Relaxed structures: SrAg2GeS4

In SrAg2GeS4, every Ge atom was replaced by Si or Pb. Each began in the structure of SrAg2GeS4, and the atoms and the lattice relaxed within its symmetry.

SrAg2GeS4 (I222), relaxed in PBEsol (our DFT code):
{"group": "I222", "cell": {"a": 6.723, "b": 6.786, "c": 7.623}, "sites": [["Ag", "4i", 0, 0, 0.303], ["Ge", "2d", 0, 0.5, 0], ["S", "8k", 0.1914, 0.3082, 0.8336], ["Sr", "2b", 0, 0.5, 0.5]]}

SrAg2GeS4 (I222), relaxed in r2SCAN0 (our DFT code):
{"group": "I222", "cell": {"a": 6.814, "b": 6.917, "c": 7.647}, "sites": [["Ag", "4i", 0, 0, 0.2852], ["Ge", "2d", 0, 0.5, 0], ["S", "8k", 0.1878, 0.3136, 0.8369], ["Sr", "2b", 0, 0.5, 0.5]]}

SrAg2GeS4 (I222), relaxed in LDA (SIESTA):
{"group": "I222", "cell": {"a": 6.684, "b": 6.745, "c": 7.429}, "sites": [["Ag", "4i", 0, 0, 0.3044], ["Ge", "2b", 0, 0.5, 0.5], ["S", "8k", 0.197, 0.3072, 0.6685], ["Sr", "2d", 0, 0.5, 0]]}

SrAg2SiS4 (I222), relaxed in r2SCAN0 (our DFT code):
{"group": "I222", "cell": {"a": 6.77, "b": 6.809, "c": 7.613}, "sites": [["Ag", "4i", 0, 0, 0.2671], ["S", "8k", 0.1826, 0.3171, 0.8438], ["Si", "2d", 0, 0.5, 0], ["Sr", "2b", 0, 0.5, 0.5]]}

SrAg2SiS4 (I222), relaxed in HSE06 (our DFT code):
{"group": "I222", "cell": {"a": 6.761, "b": 6.846, "c": 7.668}, "sites": [["Ag", "4i", 0, 0, 0.2763], ["S", "8k", 0.1824, 0.3178, 0.843], ["Si", "2d", 0, 0.5, 0], ["Sr", "2b", 0, 0.5, 0.5]]}

SrAg2PbS4 (started in I-42m), relaxed in HSE06 (our DFT code):
{"group": "I222", "cell": {"a": 6.958, "b": 6.959, "c": 7.863}, "sites": [["Ag", "4i", 0, 0, 0.2499], ["Pb", "2b", 0, 0.5, 0.5], ["S", "8k", 0.2277, 0.2723, 0.7274], ["Sr", "2d", 0, 0.5, 0]]}

SrAg2PbS4 (I-42m), relaxed in LDA (SIESTA):
{"group": "I-42m", "cell": {"a": 6.876, "c": 7.44}, "sites": [["Ag", "4d", 0, 0.5, 0.25], ["Pb", "2b", 0, 0, 0.5], ["S", "8i", 0.2353, 0.2353, 0.7291], ["Sr", "2a", 0, 0, 0]]}

SrAg2PbS4 (I222), held on the lattice of SrAg2GeS4, relaxed in PBEsol (our DFT code):
{"group": "I222", "cell": {"a": 6.723, "b": 6.786, "c": 7.623}, "sites": [["Ag", "4i", 0, 0, 0.2501], ["Pb", "2d", 0, 0.5, 0], ["S", "8k", 0.2361, 0.2637, 0.7703], ["Sr", "2b", 0, 0.5, 0.5]]}

SrAg2PbS4 (I222), held on the lattice of SrAg2GeS4, relaxed in r2SCAN (our DFT code):
{"group": "I222", "cell": {"a": 6.801, "b": 6.928, "c": 7.682}, "sites": [["Ag", "4i", 0, 0, 0.2503], ["Pb", "2d", 0, 0.5, 0], ["S", "8k", 0.2321, 0.2674, 0.7745], ["Sr", "2b", 0, 0.5, 0.5]]}

SrAg2PbS4 (I222), held on the lattice of SrAg2GeS4, relaxed in HSE06 (our DFT code):
{"group": "I222", "cell": {"a": 6.805, "b": 6.979, "c": 7.701}, "sites": [["Ag", "4i", 0, 0, 0.2502], ["Pb", "2d", 0, 0.5, 0], ["S", "8k", 0.235, 0.2643, 0.7675], ["Sr", "2b", 0, 0.5, 0.5]]}
